Relaxed point defects in BeInGaTe4 (I-4)

Each is one defect in a periodic cell, named by the atoms that it adds and removes. Nearby atoms may have rearranged, and its site needn't be the most stable one. Unless it was free, the lattice is the bulk crystal's, which may come from another functional.

One Te vacancy (Be8Ga8In8Te31, charge +2), loosely relaxed in r2SCAN+rVV10:
55
Lattice="-11.7535 0 0 0 -11.7535 0 -5.8767 -5.8767 12.1623" pbc="T T T"
Ga -8.863 -8.849 0.001
Ga -3.04 -8.846 0.037
Be -6.298 -6.246 0.346
Ga -2.556 -2.516 0.353
Te -7.434 -10.521 1.472
Te -1.547 -10.504 1.457
Te -10.223 -7.11 1.46
Te -4.374 -7.073 1.505
Te -7.502 -4.577 1.531
Te -1.567 -4.599 1.511
Te -10.203 -1.203 1.478
Te -4.42 -1.19 1.48
In -11.757 -8.809 3.059
In -5.892 -8.849 3.101
In -5.854 -2.975 3.11
In -11.694 -2.91 3.122
Te -13.481 -13.107 4.582
Te -7.584 -13.095 4.561
Te -10.039 -10.401 4.578
Te -4.118 -10.408 4.575
Te -13.462 -7.225 4.578
Te -7.598 -7.228 4.584
Te -10.021 -4.573 4.586
Te -4.137 -4.542 4.602
Be -8.843 -8.802 6.038
Be -8.814 -2.963 6.017
Ga -5.826 -11.764 6.051
Ga -11.781 -11.713 6.06
Be -14.673 -8.812 6.062
Ga -11.75 -5.899 6.108
Ga -5.872 -5.877 6.095
Be -2.941 -2.941 6.067
Te -10.449 -13.522 7.508
Te -7.225 -9.996 7.523
Te -4.488 -7.597 7.544
Te -7.26 -4.146 7.541
Te -4.486 -13.462 7.564
Te -13.125 -10.031 7.575
Te -10.354 -7.61 7.582
Te -13.144 -4.183 7.556
In -8.48 -12.099 8.723
In -14.711 -11.725 9.126
In -14.634 -5.949 9.123
In -8.833 -5.836 9.104
Te -16.373 -16.071 10.606
Te -10.569 -16.029 10.621
Te -16.425 -10.139 10.644
Te -7.04 -7.399 10.614
Te -13.013 -13.345 10.66
Te -12.914 -7.54 10.676
Te -7.161 -13.289 10.793
Be -17.591 -17.566 12.13
Ga -14.724 -8.778 12.143
Be -11.804 -5.84 12.079
Be -17.617 -11.669 12.156

One Te vacancy (Be8Ga8In8Te31, charge -2), relaxed in r2SCAN+rVV10:
55
Lattice="-11.7535 0 0 0 -11.7535 0 -5.8767 -5.8767 12.1623" pbc="T T T"
Be -5.826 -11.753 0.006
Be -6.151 -6.181 0.287
Te -10.194 -7.083 1.379
Te -1.538 -4.623 1.399
Te -4.24 -1.182 1.432
Te -7.398 -10.517 1.459
Te -1.506 -10.445 1.473
Te -4.323 -7.117 1.518
Te -7.368 -4.537 1.489
Te -10.179 -1.235 1.5
In -11.759 -3.027 3.002
In -5.842 -8.88 3.108
In -11.684 -8.768 3.051
In -5.741 -2.805 3.053
Te -13.44 -13.139 4.527
Te -10 -4.582 4.542
Te -7.548 -13.101 4.59
Te -10.021 -10.375 4.613
Te -7.558 -7.262 4.588
Te -13.421 -7.234 4.62
Te -4.134 -4.515 4.601
Te -4.149 -10.449 4.655
Be -8.806 -2.968 5.998
Ga -11.687 -11.879 6.08
Be -14.639 -8.845 6.073
Be -8.748 -8.841 6.121
Ga -11.686 -5.876 6.12
Ga -5.852 -5.887 6.096
Be -14.655 -2.924 6.053
Ga -5.942 -11.721 6.219
Te -10.282 -13.53 7.486
Te -13.045 -10.081 7.532
Te -4.489 -7.651 7.545
Te -7.222 -4.139 7.516
Te -4.432 -13.46 7.582
Te -10.279 -7.561 7.609
Te -13.121 -4.179 7.58
Te -7.417 -10.151 7.694
In -14.647 -11.713 9.129
In -14.667 -5.947 9.104
In -8.676 -5.858 9.18
In -9.675 -11.256 9.535
Te -16.372 -16.056 10.629
Te -7.345 -13.092 10.558
Te -16.395 -10.165 10.632
Te -10.481 -16.051 10.664
Te -12.938 -13.337 10.668
Te -12.91 -7.504 10.678
Te -7.03 -7.405 10.735
Ga -9.183 -9.076 11.757
Be -17.59 -17.595 12.146
Ga -8.744 -14.63 12.099
Be -5.959 -11.766 12.092
Ga -14.709 -8.788 12.132
Ga -14.692 -14.719 12.151

One Be vacancy (Be7Ga8In8Te32, charge -2), relaxed in r2SCAN+rVV10:
55
Lattice="-11.7535 0 0 0 -11.7535 0 -5.8767 -5.8767 12.1623" pbc="T T T"
Ga -2.93 -8.841 0.096
Ga -8.833 -2.917 0.093
Te -1.531 -10.518 1.441
Te -10.227 -1.225 1.43
Te -7.439 -10.516 1.469
Te -10.194 -7.102 1.479
Te -4.344 -7.074 1.479
Te -7.409 -4.675 1.477
Te -1.56 -4.658 1.483
Te -4.312 -1.242 1.477
In -11.819 -8.826 2.998
In -5.867 -8.828 3.03
In -11.687 -2.928 2.989
In -5.885 -2.931 3.034
Te -13.438 -13.138 4.564
Te -7.614 -13.116 4.561
Te -10.075 -10.369 4.588
Te -4.16 -10.395 4.593
Te -7.569 -7.251 4.596
Te -13.475 -7.232 4.591
Te -10.049 -4.53 4.602
Te -4.187 -4.499 4.613
Ga -11.76 -11.761 6.083
Ga -5.887 -11.769 6.072
Be -8.827 -8.817 6.068
Be -2.948 -8.803 6.069
Ga -11.758 -5.887 6.09
Ga -5.877 -5.881 6.123
Be -14.679 -2.932 6.069
Be -8.817 -2.949 6.059
Te -7.245 -10.042 7.546
Te -13.107 -4.159 7.545
Te -4.508 -13.482 7.55
Te -10.34 -13.446 7.558
Te -13.17 -10.07 7.56
Te -10.386 -7.594 7.55
Te -4.458 -7.556 7.595
Te -7.298 -4.201 7.584
In -14.712 -11.789 9.158
In -8.793 -11.731 9.157
In -8.806 -5.963 9.2
In -14.685 -5.798 9.194
Te -16.38 -15.991 10.65
Te -10.513 -16.053 10.679
Te -12.952 -13.328 10.681
Te -7.122 -13.332 10.7
Te -16.388 -10.175 10.677
Te -10.568 -10.19 10.66
Te -12.994 -7.453 10.698
Te -7.137 -7.533 10.677
Ga -14.713 -14.696 12.115
Be -11.757 -11.754 12.139
Ga -8.815 -8.831 12.119
Be -5.879 -11.748 12.151
Be -11.751 -5.874 12.154

One Ga vacancy (Be8Ga7In8Te32, charge -3), loosely relaxed in r2SCAN+rVV10:
55
Lattice="-11.7535 0 0 0 -11.7535 0 -5.8767 -5.8767 12.1623" pbc="T T T"
Be -0.006 -11.75 0.015
Ga -8.846 -2.945 0.045
Ga -2.913 -8.826 0.054
Te -7.445 -10.531 1.45
Te -1.553 -4.669 1.45
Te -4.3 -1.23 1.445
Te -1.491 -10.488 1.546
Te -10.202 -7.104 1.455
Te -4.375 -7.139 1.487
Te -7.383 -4.624 1.485
Te -10.265 -1.277 1.53
In -5.919 -8.856 3.096
In -5.834 -2.904 3.09
In -11.588 -8.859 3.18
In -11.909 -2.917 3.165
Te -7.599 -13.099 4.562
Te -4.164 -10.409 4.588
Te -13.444 -7.234 4.568
Te -7.593 -7.216 4.606
Te -10.066 -4.528 4.581
Te -4.167 -4.534 4.618
Te -13.463 -13.117 4.716
Te -10.037 -10.395 4.75
Be -2.959 -14.663 6.028
Be -8.802 -8.828 6.042
Be -8.871 -14.673 6.093
Ga -5.886 -11.755 6.099
Be -14.646 -8.826 6.1
Ga -11.759 -5.876 6.106
Ga -5.878 -5.88 6.106
Te -10.416 -13.413 7.392
Te -13.098 -10.095 7.399
Te -4.48 -7.6 7.537
Te -7.274 -4.154 7.53
Te -4.507 -13.452 7.586
Te -7.249 -10.056 7.599
Te -10.356 -7.578 7.584
Te -13.151 -4.16 7.576
In -8.866 -11.912 9.003
In -14.643 -11.61 9.004
In -14.664 -5.919 9.108
In -8.834 -5.832 9.117
Te -13.023 -13.284 10.63
Te -10.496 -10.233 10.607
Te -16.39 -16.092 10.658
Te -10.528 -16.02 10.685
Te -7.115 -13.338 10.694
Te -16.405 -10.177 10.679
Te -12.984 -7.482 10.7
Te -7.127 -7.423 10.681
Ga -14.693 -14.673 12.141
Be -11.757 -11.754 12.113
Be -5.878 -11.758 12.133
Ga -8.829 -8.857 12.139
Be -11.752 -5.878 12.136

One In vacancy (Be8Ga8In7Te32, charge -3), loosely relaxed in r2SCAN+rVV10:
55
Lattice="-11.7535 0 0 0 -11.7535 0 -5.8767 -5.8767 12.1623" pbc="T T T"
Be -0.089 -11.705 0.005
Be -11.659 -5.916 0.017
Ga -8.824 -2.965 0.031
Ga -2.929 -2.929 0.033
Ga -2.828 -8.947 0.096
Ga -8.916 -8.699 0.089
Te -7.439 -10.498 1.441
Te -4.302 -7.143 1.446
Te -7.432 -4.677 1.501
Te -1.526 -4.658 1.466
Te -10.22 -1.225 1.454
Te -4.308 -1.199 1.496
Te -1.359 -10.41 1.575
Te -10.371 -7.228 1.569
In -5.878 -8.817 3.034
In -11.75 -2.937 3.052
In -5.872 -2.935 3.076
Te -7.642 -13.063 4.537
Te -10.199 -10.207 4.509
Te -13.302 -7.442 4.495
Te -13.44 -13.106 4.598
Te -4.17 -10.375 4.603
Te -7.595 -7.249 4.583
Te -4.119 -4.562 4.563
Te -10.079 -4.523 4.622
Be -8.846 -14.662 6.041
Ga -11.656 -11.654 6.017
Be -8.874 -8.887 6.023
Be -14.643 -8.731 6.024
Ga -11.868 -5.982 6.019
Be -14.67 -2.956 6.044
Ga -5.905 -11.745 6.066
Ga -5.857 -5.896 6.066
Te -4.496 -13.473 7.522
Te -13.124 -4.185 7.549
Te -7.264 -4.161 7.513
Te -10.38 -13.438 7.555
Te -13.157 -10.052 7.552
Te -7.273 -10.049 7.562
Te -10.352 -7.575 7.55
Te -4.478 -7.582 7.563
In -14.676 -11.766 9.117
In -8.801 -11.776 9.146
In -14.694 -5.858 9.14
In -8.819 -5.876 9.115
Te -16.392 -10.174 10.644
Te -16.4 -16.055 10.67
Te -10.501 -16.041 10.664
Te -12.994 -13.344 10.682
Te -7.103 -13.324 10.697
Te -10.522 -10.178 10.681
Te -12.985 -7.454 10.697
Te -7.112 -7.461 10.662
Be -11.744 -17.607 12.143
Be -11.755 -11.773 12.15

One interstitial Te atom (Be8Ga8In8Te33, charge -2), loosely relaxed in r2SCAN+rVV10:
57
Lattice="-11.7535 0 0 0 -11.7535 0 -5.8767 -5.8767 12.1623" pbc="T T T"
Te -3.893 -0.837 1.038
Te -7.355 -10.587 1.419
Te -1.512 -10.517 1.433
Te -10.197 -7.14 1.425
Te -7.772 -4.999 1.354
Te -1.568 -4.624 1.435
Te -10.178 -1.294 1.44
Te -4.391 -7.12 1.452
Te -5.887 -2.888 1.514
In -11.709 -8.843 3.02
In -11.756 -2.948 3.048
In -5.89 -8.85 3.064
In -4.913 -2.006 3.99
Te -13.457 -7.277 4.533
Te -13.493 -13.147 4.589
Te -9.99 -10.396 4.581
Te -7.607 -7.267 4.602
Te -10.057 -4.527 4.62
Te -7.688 -13.153 4.746
Te -4.235 -10.409 4.679
Te -4.196 -4.733 4.705
Ga -11.686 -11.833 6.034
Be -14.657 -8.828 6.05
Be -2.987 -3.064 6.046
Be -8.862 -8.807 6.064
Ga -11.782 -5.916 6.066
Be -8.849 -14.721 6.16
Ga -6.042 -11.735 6.214
Ga -5.858 -6.006 6.164
Te -13.102 -10.108 7.518
Te -10.398 -13.501 7.63
Te -4.503 -13.488 7.554
Te -7.34 -9.941 7.644
Te -4.414 -7.714 7.614
Te -10.395 -7.594 7.575
Te -13.127 -4.214 7.561
Te -7.255 -4.242 7.565
In -14.704 -11.781 9.086
In -8.875 -11.734 9.134
In -14.659 -5.937 9.117
In -8.8 -5.901 9.147
Te -10.519 -15.91 10.484
Te -16.516 -10.238 10.544
Te -6.932 -7.443 10.526
Te -16.384 -16.076 10.636
Te -13.004 -13.447 10.554
Te -7.12 -13.331 10.653
Te -10.573 -10.22 10.712
Te -12.974 -7.474 10.687
Be -11.671 -17.514 11.963
Ga -8.709 -8.778 12.002
Ga -14.669 -14.757 12.137
Ga -8.837 -14.68 12.132
Be -11.888 -11.888 12.089
Be -5.905 -11.763 12.109
Ga -14.757 -8.946 12.085
Be -17.582 -5.904 12.101

One interstitial Be atom (Be9Ga8In8Te32, charge +2), relaxed in r2SCAN+rVV10:
57
Lattice="-11.7535 0 0 0 -11.7535 0 -5.8767 -5.8767 12.1623" pbc="T T T"
Te -1.545 -10.564 1.492
Te -7.431 -10.523 1.469
Te -4.366 -7.163 1.48
Te -10.171 -7.101 1.48
Te -7.455 -4.645 1.478
Te -1.509 -4.587 1.483
Te -10.195 -1.232 1.465
Te -4.332 -1.181 1.485
In -11.672 -8.881 2.98
Be -2.942 -5.869 3.027
In -5.947 -2.872 2.976
In -5.929 -8.889 3.138
In -11.688 -2.871 3.141
Te -13.469 -13.068 4.583
Te -7.592 -13.101 4.6
Te -10.04 -10.403 4.624
Te -4.162 -10.435 4.608
Te -13.398 -7.292 4.589
Te -7.635 -7.231 4.563
Te -10 -4.527 4.593
Te -4.234 -4.466 4.596
Be -14.636 -14.649 6.065
Ga -5.886 -11.767 6.132
Ga -11.753 -11.746 6.131
Be -2.993 -8.852 6.075
Be -8.833 -8.809 6.078
Ga -5.935 -5.966 6.12
Ga -11.703 -5.804 6.13
Be -8.798 -2.935 6.076
Te -10.36 -13.473 7.57
Te -4.472 -13.483 7.565
Te -13.151 -10.023 7.571
Te -7.265 -10.031 7.572
Te -10.384 -7.574 7.568
Te -4.483 -7.599 7.566
Te -13.145 -4.151 7.565
Te -7.233 -4.179 7.558
In -14.689 -11.757 9.146
In -8.812 -11.754 9.132
In -14.691 -5.875 9.14
In -8.807 -5.875 9.143
Te -10.547 -10.166 10.647
Te -16.417 -16.051 10.656
Te -10.519 -16.012 10.659
Te -12.962 -13.328 10.689
Te -7.09 -13.339 10.669
Te -16.433 -10.182 10.661
Te -12.978 -7.452 10.675
Te -7.113 -7.487 10.686
Be -11.76 -17.6 12.128
Ga -8.739 -14.745 12.148
Be -17.602 -11.812 12.136
Be -11.786 -11.684 12.135
Ga -14.708 -8.818 12.146
Ga -8.901 -8.768 12.147
Be -5.875 -5.892 12.135
Ga -14.691 -14.701 12.153

One interstitial Ga atom (Be8Ga9In8Te32, charge +3), loosely relaxed in r2SCAN+rVV10:
57
Lattice="-11.7535 0 0 0 -11.7535 0 -5.8767 -5.8767 12.1623" pbc="T T T"
Te -4.443 -7.238 1.405
Te -1.444 -4.509 1.406
Te -1.551 -10.578 1.49
Te -7.444 -10.535 1.463
Te -10.162 -7.099 1.47
Te -7.473 -4.644 1.468
Te -10.185 -1.218 1.461
Te -4.33 -1.162 1.48
In -11.617 -8.933 2.933
In -5.996 -2.825 2.926
Ga -2.938 -5.881 3.051
In -5.968 -8.937 3.18
In -11.647 -2.828 3.18
Te -13.472 -13.052 4.582
Te -7.601 -13.09 4.612
Te -4.156 -10.456 4.613
Te -10.025 -10.419 4.641
Te -7.648 -7.224 4.563
Te -9.982 -4.533 4.592
Te -13.301 -7.381 4.666
Te -4.325 -4.378 4.669
Be -8.797 -14.687 6.081
Be -14.616 -14.607 6.095
Ga -5.889 -11.77 6.148
Ga -11.752 -11.75 6.145
Be -3.01 -8.894 6.107
Be -8.83 -8.809 6.082
Ga -5.981 -5.995 6.17
Ga -11.65 -5.772 6.183
Te -10.362 -13.48 7.576
Te -4.476 -13.484 7.581
Te -13.147 -10.029 7.588
Te -7.264 -10.028 7.577
Te -10.37 -7.582 7.586
Te -4.478 -7.603 7.573
Te -13.15 -4.15 7.571
Te -7.24 -4.171 7.577
In -14.69 -11.757 9.148
In -8.813 -11.754 9.124
In -14.693 -5.875 9.148
In -8.805 -5.875 9.148
Te -10.529 -16.018 10.642
Te -7.085 -13.343 10.65
Te -16.43 -10.175 10.646
Te -10.554 -10.159 10.626
Te -16.418 -16.048 10.656
Te -12.957 -13.329 10.676
Te -12.977 -7.453 10.669
Te -7.104 -7.486 10.672
Be -11.766 -17.597 12.122
Ga -8.711 -14.786 12.1
Ga -14.683 -14.703 12.143
Be -17.572 -11.834 12.1
Be -11.823 -11.652 12.098
Ga -14.715 -8.807 12.137
Ga -8.937 -8.722 12.097
Be -5.873 -5.893 12.13

One interstitial Ga atom (Be8Ga9In8Te32, charge +1), loosely relaxed in r2SCAN+rVV10:
57
Lattice="-11.7535 0 0 0 -11.7535 0 -5.8767 -5.8767 12.1623" pbc="T T T"
Ga -8.785 -8.849 0.022
Ga -8.809 -2.967 0.019
Te -4.419 -7.389 1.399
Te -1.317 -4.582 1.379
Te -7.427 -10.585 1.485
Te -1.496 -10.581 1.515
Te -10.157 -7.141 1.496
Te -7.463 -4.668 1.526
Te -10.155 -1.241 1.496
Te -4.292 -1.202 1.51
Ga -4.06 -4.724 1.863
In -11.759 -8.801 3.071
In -5.971 -2.841 3.098
In -5.936 -8.966 3.188
In -11.646 -2.912 3.155
Te -13.448 -13.127 4.608
Te -10.048 -10.391 4.6
Te -13.495 -7.209 4.573
Te -7.594 -7.25 4.609
Te -7.646 -13.052 4.674
Te -4.134 -10.463 4.661
Te -9.998 -4.561 4.661
Te -4.261 -4.444 4.76
Be -14.628 -14.668 6.148
Be -8.815 -14.7 6.124
Ga -11.731 -11.759 6.114
Be -14.661 -8.821 6.069
Be -8.823 -8.836 6.089
Ga -11.758 -5.918 6.119
Ga -5.871 -11.772 6.181
Ga -5.914 -5.957 6.198
Te -10.377 -13.472 7.604
Te -4.465 -13.492 7.612
Te -13.102 -10.041 7.566
Te -7.261 -10.038 7.61
Te -10.368 -7.63 7.584
Te -4.448 -7.636 7.597
Te -13.098 -4.198 7.608
Te -7.25 -4.179 7.6
In -14.659 -11.751 9.118
In -8.818 -5.901 9.117
In -8.803 -11.774 9.158
In -14.658 -5.912 9.163
Te -10.508 -16.073 10.649
Te -16.377 -10.191 10.644
Te -7.022 -7.406 10.637
Te -16.366 -16.06 10.67
Te -7.071 -13.374 10.663
Te -12.983 -13.345 10.671
Te -10.482 -10.193 10.73
Te -12.949 -7.496 10.701
Ga -8.706 -14.837 12.116
Be -17.504 -11.845 12.075
Ga -8.727 -8.722 12.131
Be -11.725 -5.892 12.149
Be -17.57 -17.624 12.157
Be -11.801 -11.786 12.157

One interstitial In atom (Be8Ga8In9Te32, charge +3), relaxed in r2SCAN+rVV10:
57
Lattice="-11.7535 0 0 0 -11.7535 0 -5.8767 -5.8767 12.1623" pbc="T T T"
Te -4.536 -7.32 1.312
Te -1.357 -4.421 1.316
Te -1.555 -10.576 1.487
Te -7.451 -10.542 1.463
Te -10.16 -7.095 1.463
Te -7.476 -4.644 1.464
Te -10.179 -1.21 1.46
Te -4.327 -1.163 1.481
In -11.59 -8.953 2.918
In -6.021 -2.806 2.918
In -2.932 -5.889 3.057
In -5.984 -8.957 3.191
In -11.63 -2.808 3.189
Te -13.478 -13.051 4.586
Te -7.618 -13.078 4.615
Te -4.15 -10.459 4.615
Te -10.011 -10.427 4.64
Te -7.648 -7.219 4.565
Te -9.98 -4.539 4.59
Te -13.209 -7.481 4.766
Te -4.41 -4.289 4.756
Be -8.802 -14.687 6.078
Be -14.62 -14.58 6.128
Ga -11.748 -11.75 6.136
Ga -5.889 -11.77 6.142
Be -3.008 -8.924 6.143
Be -8.828 -8.809 6.079
Ga -6 -5.994 6.201
Ga -11.628 -5.769 6.215
Te -10.362 -13.476 7.572
Te -4.486 -13.468 7.603
Te -13.132 -10.048 7.605
Te -7.265 -10.033 7.573
Te -10.357 -7.591 7.598
Te -4.478 -7.604 7.586
Te -7.257 -4.164 7.591
Te -13.151 -4.149 7.583
In -8.815 -11.753 9.121
In -14.688 -11.757 9.153
In -14.694 -5.874 9.159
In -8.806 -5.875 9.152
Te -10.542 -16.031 10.635
Te -7.082 -13.348 10.635
Te -16.422 -10.162 10.632
Te -10.561 -10.151 10.614
Te -16.425 -16.041 10.656
Te -12.963 -13.342 10.657
Te -12.971 -7.457 10.666
Te -7.093 -7.474 10.659
Be -11.769 -17.603 12.124
Ga -8.713 -14.803 12.073
Ga -14.682 -14.705 12.14
Be -17.551 -11.834 12.067
Be -11.851 -11.649 12.064
Ga -14.713 -8.802 12.133
Ga -8.938 -8.699 12.069
Be -5.873 -5.889 12.13

One interstitial In atom (Be8Ga8In9Te32, charge +1), loosely relaxed in r2SCAN+rVV10:
57
Lattice="-11.7535 0 0 0 -11.7535 0 -5.8767 -5.8767 12.1623" pbc="T T T"
Te -4.493 -7.489 1.315
Te -1.224 -4.511 1.293
Te -7.456 -10.583 1.465
Te -1.511 -10.569 1.481
Te -10.165 -7.131 1.458
Te -7.497 -4.635 1.505
Te -10.169 -1.207 1.468
Te -4.309 -1.171 1.484
In -3.999 -4.8 1.978
In -11.807 -8.753 3.032
In -11.642 -2.864 3.148
In -6.018 -2.788 3.077
In -5.977 -8.981 3.191
Te -10.081 -10.35 4.544
Te -13.548 -7.152 4.523
Te -13.472 -13.106 4.594
Te -4.151 -10.452 4.646
Te -7.607 -7.216 4.583
Te -10.012 -4.532 4.644
Te -7.68 -13.01 4.684
Te -4.348 -4.345 4.89
Be -8.857 -8.806 6.042
Be -2.931 -8.781 6.026
Be -8.848 -14.669 6.116
Ga -11.745 -11.716 6.072
Ga -11.795 -5.886 6.08
Be -14.636 -14.604 6.193
Ga -5.886 -11.744 6.182
Ga -5.97 -5.943 6.235
Te -13.112 -9.995 7.517
Te -10.412 -7.62 7.534
Te -10.404 -13.422 7.583
Te -4.482 -13.442 7.637
Te -7.302 -10.002 7.577
Te -4.453 -7.615 7.582
Te -13.111 -4.18 7.603
Te -7.302 -4.15 7.61
In -14.656 -11.688 9.087
In -8.823 -11.74 9.14
In -8.872 -5.899 9.077
In -14.672 -5.892 9.152
Te -10.541 -16.074 10.61
Te -16.385 -16.03 10.641
Te -7.091 -13.355 10.634
Te -13.003 -13.311 10.633
Te -16.39 -10.158 10.598
Te -7.039 -7.36 10.592
Te -10.501 -10.171 10.712
Te -12.965 -7.487 10.674
Be -17.476 -11.839 12.016
Be -17.581 -17.596 12.125
Ga -8.715 -14.863 12.052
Ga -14.662 -14.715 12.148
Be -11.833 -11.767 12.125
Ga -8.733 -8.686 12.083
Be -11.747 -5.879 12.126
Ga -14.716 -8.82 12.151

Te in place of one Be atom (Be7Ga8In8Te33, charge +2), relaxed in r2SCAN+rVV10:
56
Lattice="-11.7535 0 0 0 -11.7535 0 -5.8767 -5.8767 12.1623" pbc="T T T"
Te -0.12 -11.666 0.014
Be -11.731 -5.903 0
Ga -8.764 -2.992 0.023
Ga -3.02 -8.739 0.12
Te -7.413 -10.532 1.413
Te -10.159 -7.16 1.434
Te -1.549 -4.657 1.434
Te -4.256 -1.27 1.387
Te -4.411 -7.025 1.529
Te -7.415 -4.651 1.531
Te -10.028 -1.302 1.732
Te -1.882 -10.303 1.988
In -5.947 -8.796 3.047
In -5.795 -2.936 3.039
In -11.84 -3.015 3.131
In -11.639 -8.709 3.199
Te -7.587 -13.145 4.542
Te -13.487 -13.093 4.605
Te -4.206 -10.4 4.555
Te -13.478 -7.157 4.576
Te -7.623 -7.24 4.629
Te -10.028 -4.561 4.565
Te -4.136 -4.514 4.62
Te -9.986 -10.404 4.653
Be -2.919 -8.81 5.995
Be -8.805 -2.972 6.014
Be -2.945 -14.683 6.09
Ga -11.736 -11.769 6.108
Ga -5.913 -11.72 6.101
Be -8.844 -8.784 6.145
Ga -5.871 -5.882 6.08
Ga -11.768 -5.836 6.089
Te -10.339 -13.51 7.52
Te -13.131 -10.02 7.509
Te -4.475 -7.63 7.504
Te -7.243 -4.157 7.537
Te -4.488 -13.43 7.577
Te -10.442 -7.555 7.569
Te -13.116 -4.126 7.574
Te -7.305 -10.032 7.668
In -14.595 -5.976 9.024
In -14.646 -11.719 9.108
In -8.84 -5.853 9.064
In -8.842 -11.848 9.168
Te -16.224 -15.818 10.303
Te -7.211 -7.84 10.271
Te -12.924 -13.307 10.633
Te -10.605 -10.235 10.605
Te -10.469 -16.046 10.691
Te -16.37 -10.195 10.7
Te -12.973 -7.484 10.693
Te -7.12 -13.384 10.761
Ga -14.604 -14.672 12.104
Be -11.799 -11.733 12.142
Ga -8.875 -8.93 12.072
Be -11.716 -5.884 12.116

Te in place of one In atom (Be8Ga8In7Te33, charge +1), relaxed in r2SCAN+rVV10:
56
Lattice="-11.7535 0 0 0 -11.7535 0 -5.8767 -5.8767 12.1623" pbc="T T T"
Ga -2.959 -8.869 0.022
Ga -8.776 -8.804 0.003
Be -11.673 -5.849 0
Te -7.451 -4.657 1.426
Te -4.283 -1.217 1.412
Te -1.762 -10.769 1.474
Te -7.396 -10.527 1.463
Te -4.324 -7.119 1.472
Te -9.923 -6.912 1.47
Te -1.513 -4.661 1.48
Te -10.208 -1.23 1.476
Te -11.81 -8.751 3.048
In -5.894 -2.909 2.976
In -5.871 -8.817 3.06
In -11.746 -2.94 3.063
Te -13.478 -13.112 4.584
Te -7.597 -13.088 4.589
Te -10.007 -10.441 4.571
Te -4.165 -10.399 4.613
Te -7.592 -7.219 4.574
Te -10.038 -4.516 4.616
Te -4.193 -4.497 4.581
Te -13.568 -7.121 4.694
Be -8.814 -8.787 6.044
Be -8.805 -14.681 6.066
Ga -11.783 -11.778 6.111
Ga -5.875 -11.752 6.109
Be -2.976 -8.826 6.103
Ga -5.891 -5.869 6.095
Be -2.958 -2.93 6.063
Ga -11.736 -5.825 6.164
Te -7.3 -10.054 7.544
Te -10.342 -13.453 7.557
Te -4.493 -13.46 7.572
Te -13.129 -10.029 7.557
Te -10.366 -7.598 7.555
Te -4.513 -7.574 7.577
Te -7.26 -4.158 7.567
Te -13.17 -4.137 7.589
In -14.674 -11.758 9.127
In -8.799 -5.888 9.123
In -8.778 -11.784 9.184
In -14.719 -5.86 9.173
Te -10.536 -16.036 10.605
Te -12.946 -13.357 10.629
Te -16.408 -10.156 10.615
Te -7.075 -7.489 10.631
Te -16.435 -16.027 10.714
Te -10.526 -10.174 10.652
Te -12.976 -7.457 10.663
Te -7.063 -13.359 10.754
Be -11.741 -11.781 12.111
Ga -8.775 -8.856 12.137
Ga -14.716 -8.796 12.137
Be -11.743 -5.85 12.097
Be -5.918 -5.912 12.151

Be in place of one Ga atom (Be9Ga7In8Te32, charge -1), relaxed in r2SCAN+rVV10:
56
Lattice="-11.7535 0 0 0 -11.7535 0 -5.8767 -5.8767 12.1623" pbc="T T T"
Ga -8.818 -8.817 0.009
Ga -2.937 -8.82 0.028
Ga -2.943 -2.952 0.007
Ga -8.822 -2.947 0.021
Te -7.435 -10.534 1.479
Te -1.538 -10.523 1.492
Te -10.218 -7.121 1.477
Te -4.336 -7.11 1.488
Te -7.419 -4.649 1.489
Te -1.538 -4.642 1.477
Te -10.214 -1.239 1.483
Te -4.319 -1.228 1.47
In -11.714 -8.854 3.105
In -5.881 -8.833 3.069
In -11.792 -2.908 3.097
In -5.871 -2.928 3.066
Te -7.601 -13.097 4.573
Te -4.161 -10.409 4.596
Te -13.464 -7.228 4.576
Te -7.597 -7.247 4.593
Te -10.052 -4.522 4.592
Te -4.158 -4.501 4.613
Te -13.374 -13.054 4.688
Te -10.13 -10.449 4.708
Be -8.872 -14.657 6.065
Be -14.669 -14.644 6.062
Ga -5.883 -11.756 6.101
Be -11.756 -11.75 6.07
Be -14.642 -8.84 6.068
Be -8.845 -8.846 6.066
Ga -11.758 -5.879 6.103
Ga -5.878 -5.878 6.101
Te -10.451 -13.358 7.438
Te -13.061 -10.148 7.445
Te -4.468 -7.603 7.546
Te -7.282 -4.147 7.543
Te -4.486 -13.458 7.574
Te -7.265 -10.045 7.574
Te -10.368 -7.585 7.578
Te -13.14 -4.165 7.575
In -8.864 -11.798 9.075
In -14.639 -11.714 9.078
In -14.688 -5.889 9.128
In -8.816 -5.863 9.128
Te -16.408 -16.054 10.658
Te -10.53 -16.037 10.666
Te -12.991 -13.326 10.675
Te -7.132 -13.323 10.675
Te -16.385 -10.184 10.652
Te -10.525 -10.183 10.656
Te -12.983 -7.465 10.681
Te -7.11 -7.452 10.676
Be -11.756 -11.751 12.142
Be -5.877 -11.751 12.134
Be -11.755 -5.874 12.14
Be -5.88 -5.874 12.146
